Relaxed structures: Fm-3m NaF(100) on R-3m RbYS2(11-20)

11 cells of NaF(100) on 2 of RbYS2(11-20), with [01-3] along [1-100]; the film is strained by −1.5% and −4.7% in the plane and +1.2% along its normal. The learned potential PET-MAD placed the film on the substrate, for up to three pairs of terminations. DFT then relaxed up to 6 Å on each side of the interface, with the rest of the substrate held and the rest of the film rigid, and the same atoms of each slab alone.

The interface (88 F, 88 Na, 18 Rb, 36 S and 18 Y atoms), relaxed in r2SCAN+rVV10:
248
Lattice="7.0104 0 0 -2.3368 15.2333 0 0 0 50.4" pbc="T T F"
Rb 0 0.002 7.394
Rb 2.337 7.618 7.394
S 2.516 2.405 7.674
S -0.175 5.217 7.674
S 4.853 10.022 7.674
S 2.162 12.834 7.674
Y 4.676 3.812 8.088
Y 0.002 11.429 8.088
Rb 3.507 0.002 9.639
Y 1.169 3.811 9.592
Rb -1.167 7.618 9.639
Y 3.506 11.427 9.592
S 5.895 2.254 9.777
S 3.454 5.367 9.776
S 1.221 9.87 9.777
S -1.219 12.984 9.776
S 2.347 2.359 11.748
S -0.008 5.258 11.749
S 4.684 9.976 11.748
S 2.329 12.875 11.749
Rb 0.004 -0.001 11.786
Y 4.674 3.81 11.83
Rb 2.34 7.616 11.786
Y 0.001 11.426 11.83
Rb 3.505 0 13.786
S 5.842 2.332 13.786
Y 1.168 3.808 13.786
S 3.505 5.285 13.786
Rb -1.168 7.617 13.786
S 1.168 9.949 13.786
Y 3.505 11.425 13.786
S -1.168 12.901 13.786
Rb 0 0 15.81
S 2.337 2.332 15.81
Y 4.674 3.808 15.81
S 0 5.285 15.81
Rb 2.337 7.617 15.81
S 4.674 9.949 15.81
Y 0 11.425 15.81
S 2.337 12.901 15.81
Rb 3.505 0 17.834
S 5.842 2.332 17.834
Y 1.168 3.808 17.834
S 3.505 5.285 17.834
Rb -1.168 7.617 17.834
S 1.168 9.949 17.834
Y 3.505 11.425 17.834
S -1.168 12.901 17.834
S 2.322 2.371 19.831
Y 4.657 3.815 19.805
Y 0.021 11.419 19.84
S 2.36 12.867 19.834
Rb -2.327 15.214 19.834
S -0.026 5.279 19.863
Rb 2.339 7.627 19.86
S 4.702 9.949 19.861
Rb 3.492 0 21.737
S 5.842 2.251 21.835
S 3.455 5.304 21.924
S 1.231 9.95 21.925
Y 3.566 11.429 21.936
S -1.144 12.943 21.864
Y 1.125 3.805 21.957
Rb -1.152 7.601 21.976
S 2.381 2.227 23.709
Y 4.613 3.656 23.664
S 2.312 13.077 23.709
Y 0.1 11.542 23.803
S 4.888 9.972 23.918
S -0.189 5.159 23.964
Rb 2.259 7.626 23.953
Rb -2.259 15.214 23.955
F -0.873 12.676 25.645
Na 3.794 11.826 25.681
F 1.211 10.955 25.78
F 4.541 3.103 25.898
Na 2.155 2.202 26.408
Na 1.275 13.312 26.377
Na -0.41 3.705 26.535
F 2.913 7.119 26.629
Na 5.047 7.845 26.604
Na 4.939 0.803 26.665
F 0.035 1.432 26.652
Na 0.765 6.299 26.699
Na -0.712 10.455 26.733
F 2.857 0.119 26.81
F 0.161 8.43 26.821
Na 2.21 9.229 26.84
F 3.396 13.879 26.786
F 1.653 4.27 26.946
Na 3.659 5.029 26.871
Na -1.532 14.555 26.863
F 5.677 5.725 26.991
F 4.208 10.031 27.035
F 1.032 13.228 28.905
F 4.943 0.842 29.018
Na 0.078 1.521 28.997
F -0.389 10.555 29.03
Na 3.2 13.958 29.025
Na 2.827 0.117 29.059
F 2.205 2.195 29.082
F 6.377 3.571 29.075
Na 1.5 4.268 29.136
F 0.878 6.362 29.14
Na 2.973 7.066 29.064
F 5.065 7.78 29.147
Na 0.17 8.419 29.092
F 2.282 9.147 29.135
F -1.646 14.645 29.1
Na 4.286 2.907 29.203
F 3.636 4.97 29.154
Na 5.762 5.691 29.16
Na 4.432 9.855 29.182
Na 1.755 11.229 29.207
Na -1.082 12.573 29.25
F 3.837 11.93 29.31
F 2.798 0.12 31.4
Na 4.924 0.828 31.411
F 0.028 1.514 31.411
Na 2.147 2.198 31.427
Na 6.402 3.589 31.433
Na 0.874 6.363 31.436
Na 5.105 7.741 31.445
F 0.217 8.441 31.441
Na 2.343 9.121 31.445
Na 1.095 13.293 31.447
F 3.199 13.99 31.425
Na -1.681 14.679 31.426
F 4.273 2.895 31.461
F 1.509 4.274 31.451
Na 3.628 4.984 31.451
F 5.758 5.663 31.46
F 2.989 7.057 31.451
F 4.475 9.83 31.474
Na -0.415 10.503 31.45
F 1.7 11.214 31.467
Na 3.84 11.912 31.511
F -1.02 12.598 31.479
Na 2.784 0.13 33.764
F 4.908 0.822 33.764
Na 0.022 1.515 33.764
F 2.146 2.207 33.764
Na 4.271 2.9 33.764
F 6.395 3.592 33.764
Na 1.509 4.284 33.764
F 3.633 4.977 33.764
Na 5.758 5.669 33.764
F 0.872 6.362 33.764
Na 2.996 7.054 33.764
F 5.12 7.747 33.764
Na 0.234 8.439 33.764
F 2.359 9.131 33.764
Na 4.483 9.824 33.764
F -0.403 10.516 33.764
Na 1.722 11.209 33.764
F 3.846 11.901 33.764
Na -1.04 12.593 33.764
F 1.084 13.286 33.764
Na 3.209 13.978 33.764
F -1.678 14.671 33.764
F 2.784 0.13 36.065
Na 4.908 0.822 36.065
F 0.022 1.515 36.065
Na 2.146 2.207 36.065
F 4.271 2.9 36.065
Na 6.395 3.592 36.065
F 1.509 4.284 36.065
Na 3.633 4.977 36.065
F 5.758 5.669 36.065
Na 0.872 6.362 36.065
F 2.996 7.054 36.065
Na 5.12 7.747 36.065
F 0.234 8.439 36.065
Na 2.359 9.131 36.065
F 4.483 9.824 36.065
Na -0.403 10.516 36.065
F 1.722 11.209 36.065
Na 3.846 11.901 36.065
F -1.04 12.593 36.065
Na 1.084 13.286 36.065
F 3.209 13.978 36.065
Na -1.678 14.671 36.065
Na 2.784 0.13 38.366
F 4.908 0.822 38.366
Na 0.022 1.515 38.366
F 2.146 2.207 38.366
Na 4.271 2.9 38.366
F 6.395 3.592 38.366
Na 1.509 4.284 38.366
F 3.633 4.977 38.366
Na 5.758 5.669 38.366
F 0.872 6.362 38.366
Na 2.996 7.054 38.366
F 5.12 7.747 38.366
Na 0.234 8.439 38.366
F 2.359 9.131 38.366
Na 4.483 9.824 38.366
F -0.403 10.516 38.366
Na 1.722 11.209 38.366
F 3.846 11.901 38.366
Na -1.04 12.593 38.366
F 1.084 13.286 38.366
Na 3.209 13.978 38.366
F -1.678 14.671 38.366
F 2.79 0.134 40.676
Na 4.914 0.825 40.685
F 0.029 1.519 40.676
Na 2.152 2.21 40.685
F 4.277 2.904 40.676
Na 6.401 3.595 40.685
F 1.516 4.288 40.676
Na 3.639 4.98 40.685
F 5.765 5.673 40.676
Na 0.878 6.365 40.685
F 3.003 7.058 40.676
Na 5.126 7.75 40.685
F 0.241 8.443 40.676
Na 2.365 9.134 40.685
F 4.49 9.828 40.676
Na -0.397 10.519 40.685
F 1.728 11.213 40.676
Na 3.852 11.904 40.685
F -1.033 12.598 40.676
Na 1.09 13.289 40.685
F 3.215 13.982 40.676
Na -1.672 14.674 40.685
Na 2.783 0.128 42.981
F 4.908 0.821 43.023
Na 0.021 1.513 42.981
F 2.146 2.206 43.023
Na 4.27 2.897 42.981
F 6.395 3.591 43.023
Na 1.508 4.282 42.981
F 3.633 4.976 43.023
Na 5.757 5.667 42.981
F 0.872 6.361 43.023
Na 2.995 7.052 42.981
F 5.121 7.745 43.023
Na 0.234 8.437 42.981
F 2.359 9.13 43.023
Na 4.483 9.822 42.981
F -0.403 10.515 43.023
Na 1.721 11.207 42.981
F 3.846 11.9 43.023
Na -1.041 12.591 42.981
F 1.084 13.285 43.023
Na 3.208 13.976 42.981
F -1.677 14.67 43.023

The strained slab of Fm-3m NaF(100) alone (88 F and 88 Na atoms), relaxed in r2SCAN+rVV10:
176
Lattice="7.0104 0 0 -2.3368 15.2333 0 0 0 30.24" pbc="T T F"
F 2.793 0.124 7.023
Na 4.917 0.816 7.038
F 0.031 1.509 7.021
Na 2.156 2.201 7.04
F 4.28 2.893 7.022
Na 6.404 3.586 7.037
F 1.518 4.278 7.022
Na 3.643 4.97 7.038
F 5.767 5.663 7.021
Na 0.88 6.356 7.038
F 3.005 7.048 7.022
Na 5.129 7.74 7.036
F 0.243 8.433 7.022
Na 2.368 9.125 7.041
F 4.492 9.818 7.022
Na -0.394 10.51 7.038
F 1.731 11.203 7.023
Na 3.855 11.895 7.037
F -1.031 12.587 7.022
Na 1.093 13.28 7.039
F 3.218 13.972 7.021
Na -1.668 14.665 7.038
Na 2.794 0.125 9.348
F 4.917 0.817 9.348
Na 0.03 1.51 9.342
F 2.155 2.202 9.349
Na 4.279 2.894 9.344
F 6.404 3.587 9.348
Na 1.517 4.28 9.343
F 3.642 4.972 9.348
Na 5.767 5.664 9.343
F 0.881 6.357 9.348
Na 3.005 7.048 9.344
F 5.129 7.741 9.348
Na 0.243 8.434 9.344
F 2.368 9.126 9.348
Na 4.492 9.819 9.344
F -0.394 10.511 9.349
Na 1.73 11.203 9.346
F 3.855 11.896 9.349
Na -1.032 12.588 9.344
F 1.093 13.28 9.349
Na 3.217 13.972 9.344
F -1.669 14.666 9.349
F 2.793 0.126 11.663
Na 4.917 0.817 11.664
F 0.031 1.51 11.663
Na 2.154 2.203 11.664
F 4.28 2.895 11.663
Na 6.404 3.587 11.664
F 1.518 4.28 11.663
Na 3.643 4.972 11.663
F 5.767 5.665 11.663
Na 0.882 6.357 11.663
F 3.006 7.05 11.663
Na 5.13 7.742 11.663
F 0.244 8.434 11.663
Na 2.368 9.127 11.662
F 4.492 9.819 11.663
Na -0.394 10.512 11.664
F 1.731 11.204 11.663
Na 3.855 11.896 11.664
F -1.031 12.589 11.663
Na 1.092 13.281 11.663
F 3.217 13.973 11.663
Na -1.67 14.666 11.663
Na 2.793 0.126 13.977
F 4.918 0.819 13.977
Na 0.031 1.511 13.977
F 2.156 2.203 13.977
Na 4.28 2.896 13.977
F 6.405 3.588 13.977
Na 1.519 4.281 13.977
F 3.643 4.973 13.977
Na 5.767 5.665 13.977
F 0.881 6.358 13.977
Na 3.006 7.05 13.977
F 5.13 7.743 13.977
Na 0.244 8.435 13.977
F 2.368 9.128 13.977
Na 4.493 9.82 13.977
F -0.393 10.512 13.977
Na 1.731 11.205 13.977
F 3.855 11.897 13.977
Na -1.031 12.59 13.977
F 1.094 13.282 13.977
Na 3.218 13.975 13.977
F -1.668 14.667 13.977
F 2.793 0.126 16.279
Na 4.918 0.819 16.279
F 0.031 1.511 16.279
Na 2.156 2.203 16.279
F 4.28 2.896 16.279
Na 6.405 3.588 16.279
F 1.519 4.281 16.279
Na 3.643 4.973 16.279
F 5.767 5.665 16.279
Na 0.881 6.358 16.279
F 3.006 7.05 16.279
Na 5.13 7.743 16.279
F 0.244 8.435 16.279
Na 2.368 9.128 16.279
F 4.493 9.82 16.279
Na -0.393 10.512 16.279
F 1.731 11.205 16.279
Na 3.855 11.897 16.279
F -1.031 12.59 16.279
Na 1.094 13.282 16.279
F 3.218 13.975 16.279
Na -1.668 14.667 16.279
Na 2.793 0.126 18.58
F 4.918 0.819 18.58
Na 0.031 1.511 18.58
F 2.156 2.203 18.58
Na 4.28 2.896 18.58
F 6.405 3.588 18.58
Na 1.519 4.281 18.58
F 3.643 4.973 18.58
Na 5.767 5.665 18.58
F 0.881 6.358 18.58
Na 3.006 7.05 18.58
F 5.13 7.743 18.58
Na 0.244 8.435 18.58
F 2.368 9.128 18.58
Na 4.493 9.82 18.58
F -0.393 10.512 18.58
Na 1.731 11.205 18.58
F 3.855 11.897 18.58
Na -1.031 12.59 18.58
F 1.094 13.282 18.58
Na 3.218 13.975 18.58
F -1.668 14.667 18.58
F 2.8 0.13 20.89
Na 4.923 0.822 20.898
F 0.038 1.515 20.89
Na 2.162 2.207 20.898
F 4.287 2.9 20.89
Na 6.41 3.591 20.898
F 1.525 4.285 20.89
Na 3.649 4.976 20.898
F 5.774 5.67 20.89
Na 0.887 6.361 20.898
F 3.012 7.054 20.89
Na 5.136 7.746 20.898
F 0.251 8.439 20.89
Na 2.374 9.131 20.898
F 4.499 9.824 20.89
Na -0.388 10.516 20.898
F 1.738 11.209 20.89
Na 3.861 11.9 20.898
F -1.024 12.594 20.89
Na 1.099 13.285 20.898
F 3.225 13.979 20.89
Na -1.662 14.67 20.898
Na 2.793 0.124 23.195
F 4.918 0.817 23.236
Na 0.031 1.509 23.195
F 2.156 2.202 23.236
Na 4.28 2.894 23.195
F 6.405 3.587 23.236
Na 1.518 4.279 23.195
F 3.643 4.972 23.236
Na 5.767 5.663 23.195
F 0.881 6.357 23.236
Na 3.005 7.048 23.195
F 5.13 7.742 23.236
Na 0.243 8.433 23.195
F 2.368 9.127 23.236
Na 4.492 9.818 23.195
F -0.393 10.511 23.236
Na 1.73 11.203 23.195
F 3.855 11.896 23.236
Na -1.031 12.588 23.195
F 1.094 13.281 23.236
Na 3.218 13.973 23.195
F -1.668 14.666 23.236
